Relaxed surfaces of V4O7 (P-1)

Miller indices refer to the conventional cell with roughly a = 5.5 Å, b = 6.8 Å, c = 7.0 Å, alpha = 64.0°, beta = 70.7°, gamma = 75.5°. A slab's termination, or an adsorbate's site, needn't be the most stable one. Unless it was free, the lattice is the bulk crystal's, which may come from another functional.

A (120) slab with CO added as an adsorbate (1 C, 43 O and 24 V atoms, net moment 36 μB), relaxed in r2SCAN+U with the first 21 atoms held:
68
Lattice="6.9662 0 0 0.4381 11.5991 0 0 0 22.7624" pbc="T T F"
O 5.907 0.656 6.191
O 5.622 5.186 6.347
O 0.505 9.554 6.292
O 1.163 6.804 6.641
O 2.387 4.18 6.799
O 7.056 2.982 6.899
O 1.436 0.464 7.014
V 0.493 4.938 6.985
O 3.656 1.639 7.119
V 7.13 10.962 7.139
V 4.124 4.939 7.211
V 5.484 2.034 7.266
V 1.862 2.318 7.362
V 1.14 8.198 7.537
V 3.554 11.307 7.545
O 2.82 9.298 7.57
V 4.551 8.372 7.72
O 5.268 10.299 7.724
O 3.833 6.596 7.928
O 4.84 3.717 8.336
O 6.351 7.913 8.382
O 5.992 1.154 8.768
O 0.532 5.152 8.83
O 0.699 10.11 8.883
O 1.797 2.469 9.08
O 1.695 7.63 9.411
O 3.181 11.387 9.364
O 4.183 8.654 9.643
V 5.972 9.587 9.642
V 2.413 9.596 9.671
V 3.52 6.745 9.92
O 3.065 4.888 10.031
V 6.999 6.674 9.975
V 1.354 4.083 10.25
V 4.823 4.05 10.239
O 5.364 6.016 10.18
V 2.393 1.214 10.512
V 5.94 1.228 10.541
O 4.156 2.143 10.56
O 6.578 3.155 10.788
O 5.637 11.061 10.783
O 6.6 8.34 11.068
O 0.654 0.744 11.266
O 0.854 5.686 11.391
O 2.263 9.838 11.555
O 2.004 2.892 11.803
O 3.502 7.129 11.824
O 4.507 4.224 12.242
O 3.108 0.515 12.45
V 3.787 2.443 12.472
O 5.532 1.51 12.592
V 5.252 11.114 12.617
V 0.268 2.568 12.659
V 6.484 8.496 12.789
V 4.24 5.901 12.924
V 2.852 8.786 12.911
O 4.701 9.203 13.002
V 1.705 11.345 13.01
O 6.914 10.338 13.168
V 0.908 5.871 13.283
O 5.911 6.672 13.348
O 1.274 7.837 13.285
O 0.239 3.968 13.537
O 0.893 1.199 13.823
O 2.77 5.638 13.836
O 2.467 10.143 14.066
C 0.694 5.949 15.524
O 0.693 5.978 16.648

A (120) slab with CO added as an adsorbate (1 C, 43 O and 24 V atoms, net moment 36 μB), relaxed in r2SCAN+U with the first 21 atoms held:
68
Lattice="6.9662 0 0 0.4381 11.5991 0 0 0 22.7624" pbc="T T F"
O 5.907 0.656 6.191
O 5.622 5.186 6.347
O 0.505 9.554 6.292
O 1.163 6.804 6.641
O 2.387 4.18 6.799
O 7.056 2.982 6.899
O 1.436 0.464 7.014
V 0.493 4.938 6.985
O 3.656 1.639 7.119
V 7.13 10.962 7.139
V 4.124 4.939 7.211
V 5.484 2.034 7.266
V 1.862 2.318 7.362
V 1.14 8.198 7.537
V 3.554 11.307 7.545
O 2.82 9.298 7.57
V 4.551 8.372 7.72
O 5.268 10.299 7.724
O 3.833 6.596 7.928
O 4.84 3.717 8.336
O 6.351 7.913 8.382
O 5.968 1.161 8.774
O 0.528 5.158 8.825
O 0.692 10.112 8.889
O 1.791 2.463 9.079
O 1.698 7.632 9.409
O 3.18 11.384 9.366
O 4.184 8.654 9.644
V 2.412 9.596 9.67
V 5.96 9.613 9.666
V 3.519 6.742 9.925
V 6.984 6.69 9.944
O 3.061 4.883 10.023
V 1.348 4.076 10.23
V 4.819 4.05 10.238
O 5.362 6.008 10.171
V 2.39 1.212 10.509
V 5.926 1.208 10.557
O 4.154 2.145 10.56
O 6.577 3.162 10.796
O 5.636 11.065 10.832
O 6.591 8.336 11.069
O 0.645 0.736 11.253
O 0.867 5.688 11.358
O 2.272 9.835 11.556
O 1.994 2.895 11.798
O 3.51 7.12 11.837
O 4.491 4.232 12.246
O 3.095 0.524 12.43
V 3.776 2.454 12.464
O 5.529 1.531 12.603
V 0.262 2.597 12.666
V 5.249 11.148 12.741
V 6.487 8.486 12.791
V 2.86 8.782 12.911
V 4.225 5.895 12.965
O 4.707 9.179 13.014
V 1.709 11.351 12.991
V 0.897 5.881 13.185
O 6.934 10.32 13.163
O 1.278 7.836 13.283
O 5.947 6.64 13.374
O 0.242 3.998 13.551
O 0.888 1.203 13.808
O 2.734 5.646 13.841
O 2.485 10.155 14.061
C 4.853 11.278 14.931
O 4.724 11.301 16.047

A (120) slab with CO added as an adsorbate (1 C, 43 O and 24 V atoms, net moment 36 μB), relaxed in r2SCAN+U with the first 21 atoms held:
68
Lattice="6.9662 0 0 0.4381 11.5991 0 0 0 22.7624" pbc="T T F"
O 5.907 0.656 6.191
O 5.622 5.186 6.347
O 0.505 9.554 6.292
O 1.163 6.804 6.641
O 2.387 4.18 6.799
O 7.056 2.982 6.899
O 1.436 0.464 7.014
V 0.493 4.938 6.985
O 3.656 1.639 7.119
V 7.13 10.962 7.139
V 4.124 4.939 7.211
V 5.484 2.034 7.266
V 1.862 2.318 7.362
V 1.14 8.198 7.537
V 3.554 11.307 7.545
O 2.82 9.298 7.57
V 4.551 8.372 7.72
O 5.268 10.299 7.724
O 3.833 6.596 7.928
O 4.84 3.717 8.336
O 6.351 7.913 8.382
O 5.993 1.157 8.769
O 0.531 5.156 8.826
O 0.697 10.107 8.884
O 1.795 2.464 9.08
O 1.696 7.63 9.41
O 3.176 11.386 9.366
O 4.183 8.653 9.644
V 5.969 9.593 9.647
V 2.414 9.599 9.669
V 3.518 6.744 9.927
V 6.984 6.684 9.946
O 3.059 4.884 10.023
V 4.808 4.045 10.243
V 1.352 4.073 10.234
O 5.361 6.008 10.174
V 2.409 1.224 10.521
V 5.933 1.239 10.543
O 4.157 2.141 10.56
O 6.576 3.166 10.797
O 5.638 11.068 10.789
O 6.589 8.337 11.074
O 0.648 0.746 11.262
O 0.865 5.683 11.36
O 2.263 9.835 11.556
O 2.009 2.887 11.805
O 3.509 7.122 11.835
O 4.477 4.225 12.235
O 3.103 0.514 12.44
V 3.787 2.45 12.544
O 5.529 1.519 12.597
V 5.247 11.114 12.62
V 0.272 2.586 12.665
V 6.48 8.49 12.797
V 2.848 8.788 12.917
V 4.223 5.895 12.96
O 4.699 9.197 13.012
V 1.697 11.349 12.999
V 0.894 5.879 13.187
O 6.908 10.333 13.166
O 1.269 7.834 13.284
O 5.94 6.638 13.372
O 0.255 3.992 13.547
O 0.885 1.204 13.819
O 2.736 5.649 13.843
O 2.459 10.15 14.059
C 3.319 2.683 14.601
O 3.079 2.779 15.698

A (120) slab with H2O added as an adsorbate (2 H, 43 O and 24 V atoms, net moment 36 μB), relaxed in r2SCAN+U with the first 21 atoms held:
69
Lattice="6.9662 0 0 0.4381 11.5991 0 0 0 22.7624" pbc="T T F"
O 5.907 0.656 6.191
O 5.622 5.186 6.347
O 0.505 9.554 6.292
O 1.163 6.804 6.641
O 2.387 4.18 6.799
O 7.056 2.982 6.899
O 1.436 0.464 7.014
V 0.493 4.938 6.985
O 3.656 1.639 7.119
V 7.13 10.962 7.139
V 4.124 4.939 7.211
V 5.484 2.034 7.266
V 1.862 2.318 7.362
V 1.14 8.198 7.537
V 3.554 11.307 7.545
O 2.82 9.298 7.57
V 4.551 8.372 7.72
O 5.268 10.299 7.724
O 3.833 6.596 7.928
O 4.84 3.717 8.336
O 6.351 7.913 8.382
O 6.02 1.109 8.755
O 0.535 5.161 8.822
O 0.701 10.104 8.886
O 1.804 2.451 9.081
O 1.696 7.628 9.414
O 3.178 11.394 9.372
O 4.184 8.651 9.643
V 2.416 9.599 9.677
V 5.973 9.59 9.651
V 3.513 6.737 9.923
V 6.99 6.674 9.946
O 3.053 4.891 9.989
V 4.811 4.046 10.243
V 1.357 4.063 10.24
O 5.36 6.015 10.18
V 2.413 1.229 10.542
V 5.913 1.262 10.504
O 4.163 2.138 10.574
O 6.56 3.161 10.723
O 5.651 11.066 10.801
O 6.612 8.335 11.077
O 0.637 0.779 11.33
O 0.857 5.642 11.369
O 2.291 9.833 11.565
O 2.051 2.889 11.773
O 3.5 7.115 11.832
O 4.521 4.225 12.19
O 3.138 0.552 12.485
O 5.497 1.511 12.606
V 0.309 2.442 12.595
V 3.785 2.42 12.649
V 5.274 11.109 12.626
V 6.499 8.48 12.799
V 4.289 5.885 12.903
V 2.88 8.783 12.922
O 4.722 9.19 13.005
V 1.693 11.332 13.067
V 0.964 5.894 13.192
O 6.929 10.324 13.186
O 5.948 6.647 13.343
O 1.291 7.81 13.312
O 0.348 4.003 13.775
O 0.89 1.127 13.931
O 2.844 5.589 13.873
O 2.489 10.119 14.087
O 3.456 2.971 14.265
H 3.161 3.915 14.359
H 0.572 3.721 14.669

A (120) slab with H2O added as an adsorbate (2 H, 43 O and 24 V atoms, net moment 36 μB), relaxed in r2SCAN+U with the first 21 atoms held:
69
Lattice="6.9662 0 0 0.4381 11.5991 0 0 0 22.7624" pbc="T T F"
O 5.907 0.656 6.191
O 5.622 5.186 6.347
O 0.505 9.554 6.292
O 1.163 6.804 6.641
O 2.387 4.18 6.799
O 7.056 2.982 6.899
O 1.436 0.464 7.014
V 0.493 4.938 6.985
O 3.656 1.639 7.119
V 7.13 10.962 7.139
V 4.124 4.939 7.211
V 5.484 2.034 7.266
V 1.862 2.318 7.362
V 1.14 8.198 7.537
V 3.554 11.307 7.545
O 2.82 9.298 7.57
V 4.551 8.372 7.72
O 5.268 10.299 7.724
O 3.833 6.596 7.928
O 4.84 3.717 8.336
O 6.351 7.913 8.382
O 6 1.128 8.76
O 0.536 5.153 8.825
O 0.698 10.108 8.886
O 1.802 2.458 9.081
O 1.696 7.633 9.412
O 3.171 11.397 9.371
O 4.183 8.652 9.644
V 5.971 9.586 9.648
V 2.416 9.603 9.671
V 3.517 6.74 9.917
V 6.989 6.672 9.946
O 3.058 4.892 9.998
V 1.36 4.064 10.246
O 5.36 6.007 10.175
V 4.808 4.041 10.251
V 2.42 1.238 10.538
V 5.895 1.245 10.518
O 4.16 2.138 10.561
O 6.57 3.148 10.764
O 5.637 11.058 10.797
O 6.594 8.331 11.074
O 0.638 0.786 11.315
O 0.86 5.658 11.367
O 2.279 9.851 11.562
O 2.079 2.916 11.782
O 3.508 7.121 11.831
O 4.511 4.231 12.207
O 3.119 0.552 12.473
O 5.457 1.494 12.591
V 0.318 2.433 12.58
V 5.247 11.104 12.626
V 3.778 2.426 12.659
V 6.487 8.482 12.797
V 4.251 5.884 12.918
V 2.866 8.781 12.911
O 4.708 9.181 13.018
V 1.684 11.311 13.035
V 0.918 5.901 13.189
O 6.91 10.322 13.173
O 1.284 7.838 13.278
O 5.953 6.627 13.378
O 0.28 4.007 13.708
O 2.767 5.62 13.842
O 0.855 1.131 13.873
O 2.475 10.127 14.077
O 3.49 2.929 14.308
H 3.048 3.792 14.45
H 6.695 3.927 14.493

A (120) slab with H2O added as an adsorbate (2 H, 43 O and 24 V atoms, net moment 36 μB), relaxed in r2SCAN+U with the first 21 atoms held:
69
Lattice="6.9662 0 0 0.4381 11.5991 0 0 0 22.7624" pbc="T T F"
O 5.907 0.656 6.191
O 5.622 5.186 6.347
O 0.505 9.554 6.292
O 1.163 6.804 6.641
O 2.387 4.18 6.799
O 7.056 2.982 6.899
O 1.436 0.464 7.014
V 0.493 4.938 6.985
O 3.656 1.639 7.119
V 7.13 10.962 7.139
V 4.124 4.939 7.211
V 5.484 2.034 7.266
V 1.862 2.318 7.362
V 1.14 8.198 7.537
V 3.554 11.307 7.545
O 2.82 9.298 7.57
V 4.551 8.372 7.72
O 5.268 10.299 7.724
O 3.833 6.596 7.928
O 4.84 3.717 8.336
O 6.351 7.913 8.382
O 5.971 1.157 8.77
O 0.529 5.158 8.825
O 0.692 10.106 8.89
O 1.794 2.467 9.078
O 1.699 7.631 9.41
O 3.177 11.381 9.365
O 4.184 8.653 9.645
V 2.414 9.598 9.669
V 5.96 9.613 9.666
V 3.521 6.743 9.926
V 6.987 6.688 9.941
O 3.064 4.884 10.024
V 4.821 4.05 10.241
V 1.352 4.076 10.232
O 5.363 6.01 10.174
V 2.397 1.216 10.508
V 5.927 1.205 10.558
O 4.16 2.148 10.561
O 6.583 3.166 10.798
O 5.642 11.061 10.828
O 6.593 8.337 11.068
O 0.649 0.73 11.247
O 0.872 5.691 11.358
O 2.277 9.832 11.566
O 1.996 2.895 11.8
O 3.512 7.121 11.84
O 4.488 4.227 12.248
O 3.09 0.519 12.392
V 3.783 2.436 12.474
O 5.539 1.534 12.599
V 0.266 2.604 12.663
V 5.262 11.161 12.745
V 6.49 8.484 12.786
V 2.869 8.78 12.915
V 4.231 5.891 12.964
O 4.71 9.173 13.021
V 1.704 11.358 12.974
V 0.905 5.881 13.185
O 6.939 10.314 13.163
O 1.29 7.841 13.288
O 5.954 6.641 13.376
O 0.244 4.002 13.553
O 0.898 1.202 13.801
O 2.741 5.65 13.846
O 2.51 10.159 14.091
H 3.838 10.895 14.774
O 4.697 11.407 14.788
H 5.297 10.961 15.394

A (120) slab with H2O added as an adsorbate (2 H, 43 O and 24 V atoms, net moment 36 μB), relaxed in r2SCAN+U with the first 21 atoms held:
69
Lattice="6.9662 0 0 0.4381 11.5991 0 0 0 22.7624" pbc="T T F"
O 5.907 0.656 6.191
O 5.622 5.186 6.347
O 0.505 9.554 6.292
O 1.163 6.804 6.641
O 2.387 4.18 6.799
O 7.056 2.982 6.899
O 1.436 0.464 7.014
V 0.493 4.938 6.985
O 3.656 1.639 7.119
V 7.13 10.962 7.139
V 4.124 4.939 7.211
V 5.484 2.034 7.266
V 1.862 2.318 7.362
V 1.14 8.198 7.537
V 3.554 11.307 7.545
O 2.82 9.298 7.57
V 4.551 8.372 7.72
O 5.268 10.299 7.724
O 3.833 6.596 7.928
O 4.84 3.717 8.336
O 6.351 7.913 8.382
O 5.993 1.149 8.769
O 0.527 5.157 8.824
O 0.696 10.106 8.886
O 1.801 2.459 9.076
O 1.695 7.633 9.411
O 3.179 11.386 9.367
O 4.181 8.651 9.647
V 5.969 9.59 9.649
V 2.413 9.602 9.671
V 3.519 6.746 9.921
V 6.988 6.685 9.947
O 3.063 4.892 10.013
V 1.36 4.072 10.227
V 4.814 4.054 10.244
O 5.361 6.018 10.17
V 2.407 1.22 10.534
V 5.919 1.233 10.54
O 4.158 2.145 10.565
O 6.579 3.156 10.779
O 5.634 11.061 10.791
O 6.59 8.337 11.08
O 0.641 0.75 11.275
O 0.867 5.681 11.352
O 2.256 9.831 11.562
O 2.021 2.889 11.759
O 3.501 7.122 11.852
O 4.528 4.268 12.235
O 3.096 0.487 12.446
V 3.799 2.448 12.547
O 5.523 1.507 12.603
V 0.272 2.57 12.627
V 5.245 11.106 12.626
V 6.483 8.491 12.803
V 4.234 5.894 12.944
V 2.845 8.785 12.921
O 4.698 9.192 13.021
V 1.707 11.349 13.01
V 0.885 5.872 13.181
O 6.912 10.333 13.173
O 1.277 7.826 13.293
O 5.943 6.639 13.378
O 0.272 3.974 13.52
O 0.915 1.224 13.836
O 2.722 5.565 13.846
O 2.459 10.152 14.067
O 3.104 2.903 14.432
H 2.837 3.857 14.42
H 2.305 2.365 14.597

A (120) slab (42 O and 24 V atoms, net moment 36 μB), relaxed in r2SCAN+U with the first 21 atoms held:
66
Lattice="6.9662 0 0 0.4381 11.5991 0 0 0 22.7624" pbc="T T F"
O 5.907 0.656 6.191
O 5.622 5.186 6.347
O 0.505 9.554 6.292
O 1.163 6.804 6.641
O 2.387 4.18 6.799
O 7.056 2.982 6.899
O 1.436 0.464 7.014
V 0.493 4.938 6.985
O 3.656 1.639 7.119
V 7.13 10.962 7.139
V 4.124 4.939 7.211
V 5.484 2.034 7.266
V 1.862 2.318 7.362
V 1.14 8.198 7.537
V 3.554 11.307 7.545
O 2.82 9.298 7.57
V 4.551 8.372 7.72
O 5.268 10.299 7.724
O 3.833 6.596 7.928
O 4.84 3.717 8.336
O 6.351 7.913 8.382
O 5.987 1.161 8.773
O 0.53 5.156 8.826
O 0.696 10.109 8.884
O 1.794 2.461 9.081
O 1.696 7.632 9.411
O 3.181 11.386 9.365
O 4.183 8.653 9.644
V 5.968 9.593 9.649
V 2.413 9.595 9.672
V 3.519 6.745 9.929
V 6.985 6.687 9.949
O 3.06 4.884 10.024
V 1.351 4.074 10.235
V 4.814 4.053 10.243
O 5.36 6.009 10.172
V 2.392 1.213 10.515
V 5.94 1.233 10.547
O 4.153 2.145 10.565
O 6.575 3.163 10.793
O 5.636 11.066 10.79
O 6.587 8.336 11.074
O 0.65 0.74 11.261
O 0.864 5.685 11.36
O 2.264 9.834 11.556
O 1.996 2.891 11.803
O 3.507 7.122 11.837
O 4.488 4.229 12.247
O 3.103 0.515 12.45
V 3.782 2.444 12.477
O 5.53 1.515 12.598
V 5.247 11.113 12.625
V 0.265 2.588 12.672
V 6.478 8.491 12.799
V 2.846 8.785 12.918
V 4.217 5.894 12.967
O 4.697 9.199 13.014
V 1.7 11.35 13.007
V 0.885 5.88 13.19
O 6.91 10.335 13.166
O 1.267 7.835 13.283
O 5.937 6.642 13.377
O 0.24 3.998 13.542
O 0.888 1.207 13.818
O 2.723 5.646 13.837
O 2.459 10.148 14.062
